Relaxed structures: P42/mnm MgF2(100) on R-3m CuAlO2(11-20)

4 cells of MgF2(100) on 2 of CuAlO2(11-20), with [001] along [1-10-1]; the film is strained by +3.0% and −3.1% in the plane and −0.3% along its normal. The learned potential PET-MAD placed the film on the substrate, for up to three pairs of terminations. DFT then relaxed up to 6 Å on each side of the interface, with the rest of the substrate held and the rest of the film rigid, and the same atoms of each slab alone.

The interface (26 Al, 26 Cu, 64 F, 32 Mg and 52 O atoms), relaxed in r2SCAN+rVV10:
200
Lattice="1.6364 5.6484 0 -9.8183 0 0 0 0 50.4" pbc="T T F"
O -5.091 1.855 7.091
O -0.182 1.855 7.091
O -7.998 3.781 7.086
O -3.089 3.781 7.086
Cu -8.181 5.642 7.149
Cu -3.272 5.642 7.149
Al -6.545 2.819 7.338
Al -1.636 2.819 7.338
Al -4.092 2.822 8.42
Al 0.817 2.822 8.42
O -7.417 1.834 8.574
O -2.507 1.834 8.574
O -5.675 3.81 8.572
O -0.766 3.81 8.572
Cu -5.729 5.646 8.615
Cu -0.82 5.646 8.615
O -4.924 1.864 9.951
O -0.014 1.864 9.951
Al -6.547 2.824 10.018
Al -1.637 2.824 10.018
O -8.169 3.783 9.95
O -3.26 3.783 9.95
Cu -8.181 5.648 9.961
Cu -3.271 5.648 9.961
Cu -7.363 0 11.398
Cu -2.454 0 11.398
O -7.367 1.856 11.4
O -2.458 1.856 11.4
Al -4.092 2.825 11.366
Al 0.817 2.825 11.366
O -5.725 3.791 11.399
O -0.816 3.791 11.399
Cu -4.909 0 12.808
Cu 0 0 12.808
O -4.909 1.862 12.808
O 0 1.862 12.808
Al -6.546 2.824 12.808
Al -1.636 2.824 12.808
O -8.182 3.786 12.808
O -3.273 3.786 12.808
Cu -7.364 0 14.225
Cu -2.455 0 14.225
O -7.364 1.862 14.225
O -2.455 1.862 14.225
Al -4.091 2.824 14.225
Al 0.818 2.824 14.225
O -5.727 3.786 14.225
O -0.818 3.786 14.225
Cu -4.909 0 15.643
Cu 0 0 15.643
O -4.909 1.862 15.643
O 0 1.862 15.643
Al -6.546 2.824 15.643
Al -1.636 2.824 15.643
O -8.182 3.786 15.643
O -3.273 3.786 15.643
Cu -7.364 0 17.06
Cu -2.455 0 17.06
O -7.364 1.862 17.06
O -2.455 1.862 17.06
Al -4.091 2.824 17.06
Al 0.818 2.824 17.06
O -5.727 3.786 17.06
O -0.818 3.786 17.06
Cu -4.909 0 18.477
Cu 0 0 18.477
O -4.909 1.862 18.477
O 0 1.862 18.477
Al -6.546 2.824 18.477
Al -1.636 2.824 18.477
O -8.182 3.786 18.477
O -3.273 3.786 18.477
Cu -7.361 0.002 19.883
O -7.366 1.86 19.888
O -2.453 1.855 19.897
Al -4.088 2.819 19.912
Al 0.813 2.83 19.905
O -5.722 3.791 19.888
O -0.825 3.792 19.892
Cu -0.821 5.648 19.887
Cu -9.809 0.022 21.27
O -4.918 1.849 21.309
O -0.003 1.882 21.327
Al -6.544 2.829 21.28
Al -1.642 2.823 21.316
O -8.176 3.809 21.29
O -3.275 3.765 21.34
Cu -3.28 5.63 21.272
Cu -7.328 0.019 22.624
O -7.406 1.879 22.709
O -5.668 3.803 22.715
O -0.845 3.798 22.733
Cu -0.833 5.644 22.67
O -2.456 1.841 22.757
Al -4.095 2.755 22.835
Al 0.809 2.901 22.797
Cu -3.232 5.545 23.821
Cu -9.676 0.093 23.895
Al -6.575 2.882 23.978
O -5.061 1.736 24.095
Al -1.66 2.816 24.137
O -8.069 3.916 24.053
O 0.032 1.925 24.184
O -3.276 3.711 24.273
F -6.81 0.075 25.434
F -0.858 4.021 25.407
F -1.905 1.579 25.553
F -6.212 3.119 25.684
Mg -4.471 4.048 26.114
Mg -5.455 1.246 26.181
Mg 0.485 5.3 26.153
Mg -0.063 2.404 26.256
F -9.452 0.689 26.972
F -4.059 2.333 27.01
F -8.598 3.648 27.003
F -3.14 5.18 26.989
F -2.253 0.123 27.666
F -6.75 1.571 27.652
F -1.369 2.951 27.708
F -5.815 4.404 27.722
Mg -8.077 0.419 28.5
Mg -2.778 1.845 28.495
Mg -7.24 3.278 28.483
Mg -1.957 4.659 28.531
F -8.63 2.13 29.341
F -4.115 0.718 29.385
F -3.302 3.537 29.381
F -7.798 4.947 29.38
F -6.768 0.019 29.941
F -1.451 1.414 29.921
F -5.95 2.827 29.927
F -0.632 4.248 29.936
Mg -5.44 1.145 30.814
Mg -0.122 2.557 30.814
Mg -4.622 3.969 30.814
Mg 0.697 5.381 30.814
F -9.449 0.871 31.718
F -4.13 2.283 31.718
F -8.63 3.695 31.718
F -3.312 5.107 31.718
F -2.291 0.168 32.194
F -6.791 1.58 32.194
F -1.473 2.992 32.194
F -5.973 4.404 32.194
Mg -8.098 0.441 33.1
Mg -2.78 1.853 33.1
Mg -7.28 3.265 33.1
Mg -1.962 4.677 33.1
F -4.089 0.714 34.007
F -8.589 2.126 34.007
F -3.271 3.538 34.007
F -7.771 4.95 34.007
F -6.746 0.005 34.479
F -1.427 1.417 34.479
F -5.928 2.829 34.479
F -0.609 4.242 34.479
Mg -5.44 1.145 35.388
Mg -0.122 2.557 35.388
Mg -4.622 3.969 35.388
Mg 0.697 5.381 35.388
F -9.449 0.871 36.293
F -4.13 2.283 36.293
F -8.63 3.695 36.293
F -3.312 5.107 36.293
F -2.291 0.168 36.768
F -6.791 1.58 36.768
F -1.473 2.992 36.768
F -5.973 4.404 36.768
Mg -8.098 0.441 37.675
Mg -2.78 1.853 37.675
Mg -7.28 3.265 37.675
Mg -1.962 4.677 37.675
F -4.089 0.71 38.588
F -8.589 2.122 38.588
F -3.271 3.534 38.588
F -7.771 4.946 38.588
F -6.756 0.006 39.075
F -1.438 1.418 39.075
F -5.938 2.83 39.075
F -0.62 4.242 39.075
Mg -5.438 1.146 39.976
Mg -0.12 2.558 39.976
Mg -4.62 3.97 39.976
Mg 0.699 5.382 39.976
F -9.426 0.869 40.872
F -4.108 2.281 40.872
F -8.608 3.693 40.872
F -3.29 5.105 40.872
F -2.201 0.14 41.441
F -6.701 1.552 41.441
F -1.382 2.964 41.441
F -5.883 4.376 41.441
Mg -8.152 0.45 42.292
Mg -2.833 1.862 42.292
Mg -7.334 3.274 42.292
Mg -2.015 4.686 42.292
F -3.813 0.617 43.305
F -8.313 2.029 43.305
F -2.995 3.441 43.305
F -7.495 4.853 43.305

The strained slab of P42/mnm MgF2(100) alone (64 F and 32 Mg atoms), relaxed in r2SCAN+rVV10:
96
Lattice="1.6364 5.6484 0 -9.8183 0 0 0 0 32" pbc="T T F"
F -1.185 1.326 6.958
F -5.687 2.739 6.958
F -0.367 4.15 6.958
F -4.869 5.564 6.958
Mg -5.512 1.156 7.951
Mg -0.193 2.568 7.952
Mg -4.694 3.981 7.951
Mg 0.625 5.392 7.952
F -9.378 0.844 8.801
F -4.06 2.257 8.801
F -8.56 3.668 8.801
F -3.242 5.081 8.8
F -2.28 0.161 9.378
F -6.78 1.573 9.378
F -1.462 2.985 9.378
F -5.962 4.398 9.378
Mg -8.115 0.438 10.262
Mg -2.797 1.85 10.261
Mg -7.297 3.262 10.262
Mg -1.979 4.674 10.261
F -4.116 0.711 11.167
F -8.616 2.123 11.167
F -3.298 3.535 11.167
F -7.798 4.947 11.167
F -6.77 0.004 11.661
F -1.452 1.416 11.661
F -5.952 2.828 11.661
F -0.634 4.24 11.661
Mg -5.46 1.146 12.57
Mg -0.141 2.558 12.57
Mg -4.642 3.97 12.57
Mg 0.677 5.382 12.57
F -9.469 0.871 13.475
F -4.15 2.283 13.475
F -8.65 3.695 13.475
F -3.332 5.107 13.475
F -2.311 0.169 13.95
F -6.811 1.581 13.95
F -1.493 2.993 13.95
F -5.993 4.405 13.95
Mg -8.118 0.441 14.857
Mg -2.8 1.853 14.857
Mg -7.3 3.265 14.857
Mg -1.982 4.677 14.857
F -4.109 0.714 15.763
F -8.609 2.126 15.763
F -3.291 3.538 15.763
F -7.791 4.95 15.763
F -6.766 0.006 16.235
F -1.447 1.418 16.235
F -5.947 2.83 16.235
F -0.629 4.242 16.235
Mg -5.46 1.146 17.145
Mg -0.141 2.558 17.145
Mg -4.642 3.97 17.145
Mg 0.677 5.382 17.145
F -9.469 0.871 18.049
F -4.15 2.283 18.049
F -8.65 3.695 18.049
F -3.332 5.107 18.049
F -2.311 0.169 18.524
F -6.811 1.581 18.524
F -1.493 2.993 18.524
F -5.993 4.405 18.524
Mg -8.118 0.441 19.431
Mg -2.8 1.853 19.431
Mg -7.3 3.265 19.431
Mg -1.982 4.677 19.431
F -4.109 0.71 20.344
F -8.609 2.122 20.344
F -3.291 3.534 20.344
F -7.791 4.947 20.344
F -6.776 0.006 20.831
F -1.458 1.418 20.831
F -5.958 2.83 20.831
F -0.64 4.243 20.831
Mg -5.458 1.146 21.732
Mg -0.14 2.558 21.732
Mg -4.64 3.97 21.732
Mg 0.678 5.382 21.732
F -9.446 0.87 22.628
F -4.128 2.282 22.628
F -8.628 3.694 22.628
F -3.31 5.106 22.628
F -2.221 0.14 23.198
F -6.721 1.552 23.198
F -1.402 2.964 23.198
F -5.903 4.377 23.198
Mg -8.172 0.45 24.048
Mg -2.853 1.862 24.048
Mg -7.354 3.275 24.048
Mg -2.035 4.686 24.048
F -3.833 0.617 25.062
F -8.333 2.029 25.062
F -3.015 3.441 25.062
F -7.515 4.853 25.062
